Relaxed surfaces of SiAl3Cu12 (P4/mmm)

Miller indices refer to the conventional cell with roughly a = 5.1 Å, c = 7.2 Å. A slab's termination, or an adsorbate's site, needn't be the most stable one. Unless it was free, the lattice is the bulk crystal's, which may come from another functional.

A (101) slab (9 Al, 36 Cu and 3 Si atoms), relaxed in r2SCAN with the first 16 atoms held:
48
Lattice="5.0973 0 0 0 8.9367 0 0 0 24.6312" pbc="T T F"
Cu 0 0.107 11.277
Al 2.549 0.107 11.277
Cu 1.265 2.353 11.297
Cu 3.833 2.353 11.297
Cu 0 4.576 11.277
Al 2.549 4.576 11.277
Cu 1.265 6.798 11.257
Cu 3.833 6.798 11.257
Cu 1.265 0.911 13.374
Cu 3.833 0.911 13.374
Si 0 3.122 13.37
Cu 2.549 3.122 13.37
Cu 1.265 5.333 13.366
Cu 3.833 5.333 13.366
Al 0 7.59 13.37
Cu 2.549 7.59 13.37
Al 2.549 7.524 6.929
Al 2.549 3.05 7.009
Cu 1.278 0.799 7.107
Cu 3.82 0.799 7.107
Cu 0 3.032 7.087
Cu 1.268 5.283 7.143
Cu 3.829 5.283 7.143
Cu 0 7.5 7.108
Al 0 1.569 9.167
Cu 2.549 1.582 9.206
Cu 1.274 3.825 9.198
Cu 3.823 3.825 9.198
Si 0 6.035 9.168
Cu 2.549 6.054 9.185
Cu 1.279 8.251 9.183
Cu 3.819 8.251 9.183
Cu 0 1.66 15.437
Cu 1.257 3.876 15.429
Cu 3.84 3.876 15.429
Al 2.549 1.649 15.513
Cu 0 6.117 15.46
Al 2.549 6.12 15.496
Cu 1.26 8.368 15.463
Cu 3.838 8.368 15.463
Si 0 0.193 17.532
Cu 1.26 6.926 17.544
Cu 3.837 6.926 17.544
Cu 2.549 0.185 17.593
Cu 1.26 2.394 17.552
Cu 3.838 2.394 17.552
Al 0 4.646 17.631
Cu 2.549 4.645 17.552

A (201) slab (15 Al, 60 Cu and 5 Si atoms), relaxed in r2SCAN with the first 28 atoms held:
80
Lattice="5.0973 0 0 0 15.5406 0 0 0 26.1965" pbc="T T F"
Si 0 5.262 11.286
Cu 2.549 5.262 11.286
Cu 0 13.033 11.286
Al 2.549 13.033 11.286
Cu 1.265 3.134 11.885
Cu 3.833 3.134 11.885
Cu 1.265 10.898 11.904
Cu 3.833 10.898 11.904
Al 0 0.959 12.489
Cu 2.549 0.959 12.489
Cu 0 8.73 12.489
Al 2.549 8.73 12.489
Cu 1.265 6.561 13.075
Cu 3.833 6.561 13.075
Cu 1.265 14.325 13.094
Cu 3.833 14.325 13.094
Cu 0 4.426 13.693
Al 2.549 4.426 13.693
Si 0 12.197 13.693
Cu 2.549 12.197 13.693
Cu 1.265 2.292 14.311
Cu 3.833 2.292 14.311
Cu 1.265 10.068 14.293
Cu 3.833 10.068 14.293
Cu 0 0.123 14.897
Al 2.549 0.123 14.897
Al 0 7.894 14.897
Cu 2.549 7.894 14.897
Cu 1.265 4.605 7.209
Cu 3.832 4.605 7.209
Al 0 2.497 7.597
Cu 2.549 2.513 7.673
Cu 0 10.36 7.749
Al 2.549 10.392 7.752
Cu 1.264 0.415 8.305
Cu 3.834 0.415 8.305
Cu 1.269 8.282 8.279
Cu 3.828 8.282 8.279
Al 2.549 6.154 8.712
Cu 0 6.144 8.761
Cu 2.549 13.88 8.812
Si 0 13.917 8.908
Cu 1.262 11.813 9.396
Cu 3.835 11.813 9.396
Cu 1.257 3.973 9.551
Cu 3.84 3.973 9.551
Cu 0 1.794 10.086
Al 2.549 1.784 10.06
Al 0 9.602 10.094
Cu 2.549 9.593 10.153
Cu 1.265 7.38 10.658
Cu 3.832 7.38 10.658
Cu 1.265 15.17 10.7
Cu 3.832 15.17 10.7
Cu 1.277 5.72 15.487
Cu 3.82 5.72 15.487
Cu 1.276 13.512 15.485
Cu 3.821 13.512 15.485
Cu 0 11.376 15.994
Si 0 3.618 16.11
Cu 2.549 3.575 16.11
Al 2.549 11.326 16.14
Cu 1.273 1.468 16.649
Cu 3.824 1.468 16.649
Cu 1.26 9.165 16.786
Cu 3.837 9.165 16.786
Cu 0 7.017 17.323
Al 2.549 7.046 17.381
Al 0 14.792 17.375
Cu 2.549 14.772 17.398
Cu 1.271 4.9 17.865
Cu 3.827 4.9 17.865
Cu 1.27 12.653 17.901
Cu 3.827 12.653 17.901
Si 0 10.626 18.296
Cu 0 2.822 18.475
Cu 2.549 10.545 18.468
Al 2.549 2.862 18.679
Cu 1.281 0.733 18.964
Cu 3.817 0.733 18.964

A (100) slab (9 Al, 36 Cu and 3 Si atoms), relaxed in r2SCAN with the first 20 atoms held:
48
Lattice="5.0973 0 0 0 7.3404 0 0 0 29.4318" pbc="T T F"
Cu 1.265 1.814 12.167
Cu 3.833 1.814 12.167
Cu 1.265 5.526 12.167
Cu 3.833 5.526 12.167
Si 0 0 13.432
Cu 2.549 0 13.432
Cu 0 3.67 13.432
Al 2.549 3.67 13.432
Cu 1.265 1.814 14.697
Cu 3.833 1.814 14.697
Cu 1.265 5.526 14.697
Cu 3.833 5.526 14.697
Cu 0 0 15.981
Al 2.549 0 15.981
Al 0 3.67 15.981
Cu 2.549 3.67 15.981
Cu 1.265 1.814 17.265
Cu 3.833 1.814 17.265
Cu 1.265 5.526 17.265
Cu 3.833 5.526 17.265
Cu 1.26 1.783 7.275
Cu 3.837 1.783 7.275
Al 2.549 3.708 8.229
Cu 0 3.653 8.32
Cu 2.549 7.277 8.28
Si 0 0 8.358
Cu 1.259 5.514 9.474
Cu 3.838 5.514 9.474
Cu 1.271 1.821 9.694
Cu 3.826 1.821 9.694
Cu 2.549 3.701 10.84
Al 2.549 7.275 10.841
Al 0 3.727 10.868
Cu 0 7.312 10.869
Si 0 0.052 18.543
Al 2.549 3.641 18.546
Cu 2.549 0.023 18.571
Cu 0 3.651 18.556
Cu 1.265 5.534 19.726
Cu 3.832 5.534 19.726
Cu 1.269 1.813 19.863
Cu 3.828 1.813 19.863
Cu 0 0.02 21.075
Cu 2.549 3.632 21.086
Al 2.549 0.112 21.245
Al 0 3.579 21.163
Cu 1.274 5.498 22.152
Cu 3.824 5.498 22.152

A (001) slab (6 Al, 24 Cu and 2 Si atoms), relaxed in r2SCAN with the first 16 atoms held:
32
Lattice="5.0973 0 0 0 5.0973 0 0 0 27.0069" pbc="T T F"
Cu 0 0 10.74
Al 2.549 0 10.74
Al 0 2.549 10.74
Cu 2.549 2.549 10.74
Cu 1.265 1.265 12.596
Cu 3.833 1.265 12.596
Cu 1.265 3.833 12.596
Cu 3.833 3.833 12.596
Si 0 0 14.41
Cu 2.549 0 14.41
Cu 0 2.549 14.41
Al 2.549 2.549 14.41
Cu 1.265 1.265 16.224
Cu 3.833 1.265 16.224
Cu 1.265 3.833 16.224
Cu 3.833 3.833 16.224
Cu 2.549 0 7.076
Cu 0 2.549 7.076
Al 2.549 2.549 7.094
Si 0 0 7.159
Cu 1.268 1.268 8.894
Cu 3.829 1.268 8.894
Cu 1.268 3.829 8.894
Cu 3.829 3.829 8.894
Cu 2.549 2.549 18.042
Cu 0 0 18.092
Al 2.549 0 18.071
Al 0 2.549 18.071
Cu 1.28 1.28 19.824
Cu 3.817 1.28 19.824
Cu 1.28 3.817 19.824
Cu 3.817 3.817 19.824
